Relaxed surfaces of CsGdO2 (P63/mmc)

Miller indices refer to the conventional cell with roughly a = 3.6 Å, c = 13.5 Å. A slab's termination, or an adsorbate's site, needn't be the most stable one. Unless it was free, the lattice is the bulk crystal's, which may come from another functional.

A (0001) slab (8 Cs, 8 Gd and 16 O atoms), relaxed in r2SCAN+rVV10:
32
Lattice="6.1869 0 0 0 7.144 0 0 0 29.9828" pbc="T T F"
Cs 4.118 3.221 8.456
Cs 1.025 5.708 8.456
O 2.098 3.633 10.41
O 5.191 5.297 10.41
O 5.13 1.815 10.502
O 2.036 7.115 10.502
Gd 6.165 0.026 11.579
Gd 3.072 1.76 11.579
Gd 0.017 3.572 11.598
Gd 3.111 5.358 11.598
O 4.126 0.007 12.726
O 1.033 1.779 12.726
O 4.125 3.572 12.738
O 1.031 5.358 12.738
Cs 5.156 1.789 14.992
Cs 2.062 3.569 14.99
Cs 5.156 5.361 14.99
Cs 2.062 7.141 14.992
O 4.125 0 17.244
O 1.031 1.786 17.245
O 4.126 3.579 17.257
O 1.033 5.351 17.257
Gd 0.017 0 18.385
Gd 3.111 1.786 18.385
Gd 6.165 3.598 18.404
Gd 3.072 5.332 18.404
O 2.036 3.543 19.481
O 5.13 5.387 19.481
O 2.098 0.061 19.573
O 5.191 1.725 19.573
Cs 1.025 2.137 21.527
Cs 4.118 6.794 21.527

A (0001) slab (4 Cs, 4 Gd and 8 O atoms), relaxed in r2SCAN+rVV10 with the first 6 atoms held:
16
Lattice="3.572 0 0 0 6.1869 0 0 0 27.7235" pbc="T T F"
Gd 0 0 11.591
Gd 1.786 3.093 11.591
O 1.786 1.031 12.732
O 0 4.125 12.732
Cs 0 2.062 14.991
Cs 1.786 5.156 14.991
Cs 1.786 1.03 8.308
Cs 0 4.123 8.308
O 0 2.061 10.328
O 1.786 5.154 10.328
O 1.786 1.039 17.006
O 0 4.132 17.006
Gd 0 0.048 18.337
Gd 1.786 3.142 18.337
O 0 2.118 19.143
O 1.786 5.212 19.143
